Relaxed structures from a DFT study of a regular O atom near the interface of amorphous Al2O3 on amorphous In3GaZn2O8

They can include metastable forms and reference structures, such as a clean host or a free molecule. Learned potentials proposed many of the starting structures, and made any amorphous part.

A reaction's end (Al52Ga10HIn30O158Zn20, charge +1), relaxed in HSE06:
271
Lattice="11 0 0 0 11 0 0 0 26.1985" pbc="T T T"
O 0.369 10.127 0.196
In 8.321 3.491 0.304
O 7.53 9.425 0.272
In 2.571 3.763 0.606
O 5.58 7.126 0.612
Zn 3.538 0.385 0.745
Zn 6.848 0.152 0.824
O 9.318 5.138 0.993
Ga 5.752 5.239 1.043
O 5.968 3.158 1.144
In 3.521 7.486 1.088
In 9.399 9.132 1.094
O 1.371 7.765 1.155
O 3.874 5.223 1.432
In 0.138 6.073 1.385
Zn 0.054 2.479 1.565
O 9.186 2.269 1.71
O 3.283 9.72 1.717
O 3.313 2.05 1.92
Zn 1.342 9.742 1.94
O 1.097 3.979 2.272
O 9.47 7.494 2.394
O 5.862 0.031 2.54
O 0.871 0.845 2.557
O 8.864 10.52 2.591
O 6.589 5.621 2.73
Zn 8.53 5.699 2.67
In 5.348 2.097 2.779
O 4.011 7.36 3.145
Zn 4.049 5.08 3.388
Ga 10.364 0.127 3.471
Ga 2.339 1.593 3.473
Zn 8.883 2.732 3.531
O 0.606 6.526 3.587
O 0.255 9.467 3.623
In 4.233 9.523 3.561
O 7.157 1.988 3.939
O 9.457 4.504 4.036
Ga 10.197 7.726 4.101
O 4.74 3.481 4.185
Zn 2.367 7.128 4.246
In 7.348 10.823 4.173
O 3.506 0.385 4.295
In 0.666 4.465 4.288
In 6.447 6.712 4.549
O 6.126 8.966 4.464
O 9.986 1.46 4.621
O 2.706 5.297 4.83
O 1.765 2.61 4.897
O 8.504 7.155 4.973
O 2.944 8.725 5.22
H 6.038 9.008 5.428
Zn 1.166 9.488 5.387
In 6.291 2.851 5.642
O 8.781 10.171 5.641
O 6.867 4.945 5.713
O 10.819 8.091 5.869
O 6.302 0.476 5.981
Zn 4.275 0.521 6.075
In 8.992 4.894 6.091
O 5.225 6.991 6.239
In 3.083 3.915 6.261
O 0.153 4.864 6.269
In 9.207 1.018 6.542
Zn 1.167 1.616 6.541
O 4.487 2.403 6.623
O 8.102 2.904 6.76
In 8.874 8.37 6.835
O 1.093 10.673 6.867
Zn 0.365 6.579 7.057
In 3.845 8.217 7.125
Zn 5.857 5.492 7.321
O 10.595 2.136 7.464
O 9.335 6.369 7.621
O 4.314 10.254 7.58
O 2.12 2.828 7.782
O 1.771 7.762 7.846
O 7.14 8.731 7.911
In 6.442 10.765 8.013
O 4.151 4.75 8.057
Ga 0.906 9.471 8.223
O 8.369 0.55 8.436
In 3.993 2.525 8.714
O 10.167 9.083 8.75
O 5.948 1.711 8.933
In 7.764 2.775 8.866
O 6.803 4.819 8.917
In 0.349 3.001 9.146
O 4.365 7.987 9.192
Zn 8.621 5.581 9.259
O 9.412 3.829 9.733
Zn 2.217 7.515 9.822
In 6.538 8.118 9.82
O 1.822 9.621 9.822
In 3.965 10.059 9.848
O 3.303 1.013 9.961
In 4.758 5.231 10.038
O 6.077 10.14 10.145
In 9.229 0.114 10.264
O 10.899 1.253 10.284
Ga 10.109 8.058 10.332
O 1.78 3.789 10.402
O 8.463 7.198 10.387
O 0.475 6.91 10.627
Zn 1.557 0.429 10.661
O 4.564 3.273 10.702
Zn 5.912 1.661 10.938
O 7.935 1.698 10.913
O 3.161 6.337 11.049
O 5.963 6.521 11.116
O 9.809 9.513 11.517
Ga 2.941 2.851 11.592
In 9.151 3.004 11.925
In 1.369 5.354 11.861
O 3.703 9.528 12.008
Zn 7.805 6.446 12.155
O 2.083 1.37 12.296
In 4.453 7.479 12.297
O 10.818 3.99 12.431
O 7.898 4.579 12.617
O 5.328 1.217 12.699
O 6.191 8.536 12.743
Zn 5.491 10.327 12.823
O 2.879 4.173 12.856
O 10.005 1.408 13.296
Ga 9.895 8.977 13.311
O 8.664 7.603 13.505
Ga 0.825 1.457 13.597
O 0.597 8.394 13.743
In 2.444 9.441 13.661
O 0.842 5.69 13.997
O 3.386 7.522 14.014
Ga 5.89 2.04 14.215
Al 10.932 4.227 14.157
O 5.659 3.882 14.265
Al 7.495 4.229 14.3
O 7.701 2.423 14.438
Zn 3.834 4.487 14.395
In 7.099 8.509 14.613
O 1.344 10.969 14.555
O 0.915 2.893 14.744
O 6.341 10.463 14.689
O 9.41 9.949 14.831
O 9.414 4.504 15.013
Al 0.718 7.098 14.954
In 9.128 1.093 15.215
O 7.256 5.704 15.377
O 3.037 9.378 15.727
O 5.242 1.577 15.937
O 4.034 5.771 15.929
O 10.175 7.26 15.862
Al 3.616 7.63 15.863
Al 8.954 5.96 15.956
O 5.602 7.682 15.967
O 1.895 6.871 16.214
Al 6.136 0.068 16.305
O 2.994 3.529 16.291
Al 9.745 8.969 16.308
Al 1.8 10.53 16.263
Al 5.751 5.859 16.419
Al 1.201 2.647 16.505
O 8.056 8.494 16.629
O 10.363 2.077 16.692
Al 2.36 5.193 16.71
O 7.814 0.422 16.797
O 2.024 1.145 16.887
O 0.269 9.723 16.939
Al 4.529 2.876 16.959
O 0.629 4.314 17.065
O 5.724 4.186 17.245
Al 9.765 3.581 17.435
O 5.484 9.856 17.409
O 8.88 5.16 17.534
Al 6.522 8.284 17.502
O 8.03 2.893 17.861
O 3.828 7.763 17.866
O 6.615 6.415 17.982
Al 7.259 4.468 18.126
O 2.571 10.267 18.223
Al 4.067 9.415 18.347
Al 7.903 1.234 18.358
O 4.185 2.029 18.448
O 2.525 5.315 18.458
Al 2.522 1.137 18.71
Al 0.815 9.624 18.675
O 1.409 2.577 18.822
Al 2.69 6.974 18.952
Al 1.091 4.379 19.094
O 6.459 0.616 19.19
O 10.18 3.505 19.229
O 1.308 8.007 19.173
O 6.806 8.558 19.256
O 10.139 9.1 19.29
O 9.315 0.894 19.378
O 0.022 5.755 19.5
O 0.766 0.21 19.574
Al 10.873 1.86 19.554
Al 7.203 6.831 19.7
O 7.485 4.759 19.887
Al 10.653 7.451 19.934
Al 5.046 1.552 19.951
Al 9.416 5.058 20.013
O 8.909 6.826 20.062
O 4.515 9.386 20.142
Al 6.365 10.01 20.3
Al 9.468 10.366 20.273
O 3.342 0.888 20.399
O 3.433 6.798 20.537
O 5.874 2.862 20.946
O 1.846 4.32 20.891
O 5.923 6.417 20.882
O 7.959 10.222 21.083
O 0.427 1.914 21.29
Al 6.105 4.668 21.31
Al 4.812 7.793 21.279
O 5.545 0.385 21.409
Al 0.93 0.199 21.465
Al 3.772 10.492 21.489
Al 2.944 5.51 21.626
O 0.148 7.439 21.643
O 2.062 9.843 21.57
O 9.766 4.677 21.72
O 10.393 10.412 21.752
O 6.152 8.804 21.96
Al 1.385 3.105 22.077
O 4.355 4.588 22.213
Al 6.427 1.723 22.256
Al 1.697 8.163 22.398
Al 0.145 5.771 22.558
O 3.626 8.288 22.578
Al 7.561 9.526 22.649
O 8.115 2.175 22.691
O 7.153 4.792 22.824
O 1.921 6.33 22.792
Al 8.723 3.905 22.914
O 2.772 2.404 22.978
O 0.689 4.073 23.311
O 3.952 10.906 23.318
O 0.981 0.427 23.446
Al 10.455 9.989 23.441
Al 4.13 3.401 23.511
O 8.985 8.873 23.475
O 7.031 10.997 23.63
O 5.563 2.359 23.689
Al 2.619 0.872 23.868
O 0.748 8.81 23.874
O 10.102 5.961 23.965
O 5.029 6.429 24.097
Al 8.352 1.242 24.225
Al 6.563 5.722 24.236
Al 4.13 7.876 24.198
Al 5.377 10.758 24.359
Al 9.3 7.386 24.462
O 9.787 0.287 24.567
O 9.292 3.489 24.556
O 7.588 7.068 24.83
O 5.374 9.059 24.815
Al 10.995 4.046 24.909
Al 0.475 0.694 25.335
O 4.011 3.39 25.293
O 2.821 8.055 25.349
O 2.3 0.749 25.55
Al 5.676 2.567 25.6
O 6.593 4.578 25.591
Al 1.023 8.454 25.635
O 7.433 1.75 25.651
O 0.356 2.429 25.805
Al 6.545 8.154 25.795
O 5.173 0.722 25.851
O 10.255 7.847 25.863
O 1.062 4.998 25.976

A reaction's end (Al52Ga10HIn30O158Zn20, charge +1), relaxed in HSE06:
271
Lattice="11 0 0 0 11 0 0 0 26.1985" pbc="T T T"
O 0.343 10.05 0.198
O 7.553 9.454 0.251
In 8.264 3.521 0.389
O 5.561 7.185 0.64
Zn 6.924 0.233 0.705
In 2.594 3.757 0.651
Zn 3.603 0.349 0.752
O 9.264 5.159 1.042
In 9.414 9.075 1.037
Ga 5.759 5.299 1.054
In 3.491 7.473 1.087
O 1.335 7.711 1.137
O 6.013 3.195 1.159
O 3.882 5.231 1.417
In 0.117 6.017 1.405
Zn 0.033 2.446 1.615
O 3.299 9.687 1.746
O 9.157 2.275 1.763
O 3.342 2.042 1.925
Zn 1.358 9.69 1.932
O 1.066 3.978 2.28
O 5.936 0.145 2.387
O 9.483 7.499 2.404
O 0.898 0.816 2.538
O 8.957 10.499 2.535
Zn 8.494 5.726 2.73
In 5.385 2.114 2.784
O 6.55 5.668 2.772
O 3.916 7.285 3.16
Zn 4.115 5.2 3.406
Ga 10.41 0.101 3.475
Ga 2.365 1.548 3.458
Zn 8.853 2.685 3.597
O 0.588 6.507 3.626
O 0.303 9.448 3.641
In 4.248 9.438 3.594
In 7.369 10.666 3.965
O 7.141 1.872 4.11
O 9.435 4.476 4.051
Ga 10.222 7.747 4.114
O 4.768 3.542 4.16
O 6.153 8.954 4.193
O 3.522 0.345 4.292
In 0.668 4.442 4.314
Zn 2.329 7.103 4.324
O 10.073 1.459 4.613
In 6.449 6.922 4.571
O 2.699 5.263 4.848
O 1.8 2.583 4.878
O 8.555 7.171 4.998
O 2.956 8.707 5.265
Zn 1.193 9.492 5.411
In 6.294 3.078 5.59
O 8.761 10.195 5.583
O 6.898 5.084 5.716
H 6.096 9.974 5.798
O 10.828 8.127 5.903
O 6.14 10.932 5.971
Zn 4.159 0.47 6.117
In 9.002 5.01 6.071
In 3.151 3.853 6.218
O 0.137 4.888 6.285
O 5.2 7.013 6.282
In 9.177 1.044 6.483
Zn 1.139 1.61 6.503
O 4.6 2.326 6.578
O 8.056 2.906 6.733
In 8.872 8.426 6.852
O 1.129 10.68 6.886
Zn 0.375 6.603 7.081
In 3.865 8.25 7.179
O 10.58 2.134 7.443
Zn 5.877 5.566 7.354
O 9.352 6.43 7.65
O 2.166 2.776 7.73
O 4.239 10.294 7.703
O 1.777 7.781 7.883
O 4.196 4.685 8.039
O 7.173 8.74 8.016
Ga 0.919 9.488 8.247
In 6.41 10.736 8.152
O 8.351 0.546 8.378
In 4.018 2.507 8.702
In 7.778 2.784 8.845
O 10.168 9.143 8.794
O 5.96 1.7 8.933
O 6.826 4.831 8.912
In 0.365 3.002 9.11
O 4.381 7.999 9.249
Zn 8.643 5.592 9.265
O 9.43 3.833 9.706
Zn 2.223 7.515 9.849
In 6.546 8.118 9.925
O 1.806 9.634 9.864
In 3.934 10.075 9.928
O 3.29 1.057 10.015
In 4.77 5.216 10.041
In 9.254 0.082 10.193
O 6.061 10.149 10.231
O 10.884 1.274 10.267
O 1.801 3.762 10.373
O 8.479 7.187 10.422
Ga 10.121 8.058 10.354
O 0.483 6.899 10.629
Zn 1.523 0.436 10.682
O 4.599 3.264 10.693
O 7.961 1.683 10.87
Zn 5.95 1.69 10.963
O 3.171 6.316 11.05
O 5.972 6.477 11.155
O 9.811 9.519 11.523
Ga 2.964 2.796 11.56
In 9.184 2.965 11.909
In 1.39 5.317 11.854
O 3.705 9.517 12.036
Zn 7.839 6.399 12.176
O 2.074 1.346 12.309
In 4.457 7.455 12.318
O 10.826 3.986 12.429
O 7.923 4.535 12.619
O 5.333 1.218 12.702
O 6.201 8.53 12.719
O 2.898 4.128 12.829
Zn 5.505 10.326 12.82
O 10.01 1.404 13.3
Ga 9.895 8.974 13.315
O 8.668 7.592 13.508
Ga 0.828 1.449 13.615
O 0.598 8.387 13.737
In 2.439 9.44 13.677
O 0.859 5.68 13.99
O 3.377 7.518 14.018
Ga 5.89 2.034 14.226
Al 10.938 4.223 14.158
O 5.663 3.875 14.26
Al 7.502 4.209 14.304
Zn 3.823 4.45 14.394
O 7.7 2.408 14.453
In 7.1 8.501 14.606
O 1.338 10.962 14.573
O 0.928 2.895 14.74
O 6.341 10.451 14.688
O 9.409 9.941 14.832
Al 0.725 7.089 14.948
O 9.425 4.495 15.032
In 9.132 1.081 15.219
O 7.261 5.696 15.367
O 3.043 9.376 15.733
O 5.241 1.568 15.942
O 4.032 5.767 15.917
O 10.182 7.256 15.857
Al 3.615 7.625 15.868
Al 8.954 5.966 15.959
O 5.602 7.677 15.954
O 1.897 6.87 16.214
Al 6.14 0.06 16.307
O 3.003 3.527 16.281
Al 9.749 8.964 16.311
Al 1.81 10.53 16.278
Al 5.749 5.854 16.406
Al 1.21 2.648 16.503
O 8.059 8.477 16.623
O 10.372 2.074 16.677
Al 2.365 5.192 16.707
O 7.819 0.411 16.796
O 2.037 1.151 16.888
O 0.273 9.724 16.938
Al 4.533 2.872 16.964
O 0.639 4.318 17.043
O 5.725 4.184 17.233
Al 9.765 3.585 17.401
O 5.484 9.847 17.403
O 8.88 5.168 17.538
Al 6.52 8.277 17.498
O 8.031 2.898 17.836
O 3.827 7.759 17.867
O 6.607 6.415 17.971
Al 7.254 4.47 18.119
O 2.574 10.273 18.22
Al 7.903 1.243 18.349
Al 4.066 9.412 18.343
O 4.19 2.044 18.459
O 2.529 5.313 18.458
Al 2.529 1.15 18.715
Al 0.816 9.634 18.675
O 1.414 2.587 18.819
Al 2.683 6.974 18.955
Al 1.084 4.386 19.084
O 6.453 0.632 19.169
O 10.189 3.511 19.189
O 1.308 8.019 19.17
O 6.793 8.559 19.253
O 10.135 9.112 19.277
O 9.316 0.907 19.366
Al 10.874 1.871 19.547
O 0.022 5.774 19.451
O 0.766 0.22 19.567
Al 7.192 6.83 19.696
O 7.477 4.773 19.875
Al 10.643 7.46 19.911
Al 5.057 1.577 19.97
Al 9.415 5.064 19.951
O 8.904 6.832 20.033
O 4.507 9.397 20.138
Al 6.356 10.028 20.283
Al 9.465 10.379 20.26
O 3.331 0.913 20.405
O 3.41 6.808 20.55
O 1.817 4.34 20.91
O 5.912 6.428 20.883
O 5.884 2.877 20.97
O 7.951 10.238 21.058
O 0.428 1.919 21.285
Al 6.116 4.676 21.324
Al 4.803 7.807 21.284
O 5.55 0.409 21.39
Al 0.932 0.205 21.459
Al 3.772 10.518 21.474
O 9.818 4.655 21.628
Al 2.921 5.526 21.647
O 0.128 7.449 21.624
O 2.061 9.848 21.558
O 10.388 10.427 21.741
O 6.134 8.835 21.968
Al 1.354 3.119 22.088
O 4.338 4.611 22.229
Al 6.486 1.728 22.292
Al 1.677 8.17 22.383
Al 0.088 5.771 22.511
O 3.6 8.278 22.582
Al 7.534 9.603 22.643
O 8.146 2.318 22.689
O 7.157 4.873 22.838
O 1.858 6.323 22.807
O 2.737 2.433 23.019
Al 8.804 4.126 22.98
O 0.614 4.06 23.335
O 3.951 10.931 23.289
O 0.985 0.426 23.447
Al 10.423 10.008 23.429
Al 4.12 3.417 23.518
O 8.946 8.913 23.468
O 7.018 0.105 23.567
O 5.564 2.405 23.69
O 9.785 5.892 23.753
Al 2.62 0.871 23.876
O 0.716 8.814 23.856
O 4.979 6.456 24.136
Al 8.514 1.504 24.239
Al 6.522 5.768 24.243
Al 4.115 7.923 24.206
Al 5.389 10.817 24.318
Al 9.217 7.386 24.396
O 9.8 0.321 24.569
O 9.32 3.374 24.605
O 7.529 7.117 24.844
O 5.357 9.117 24.814
Al 0.057 3.831 24.962
O 4 3.398 25.308
Al 0.504 0.599 25.351
O 2.797 8.064 25.351
O 2.324 0.636 25.556
O 7.448 1.801 25.642
Al 5.676 2.601 25.588
O 6.581 4.623 25.597
Al 0.998 8.402 25.605
O 5.175 0.77 25.812
O 10.245 7.753 25.78
Al 6.514 8.212 25.809
O 0.402 2.312 25.867
O 1.016 4.914 25.98
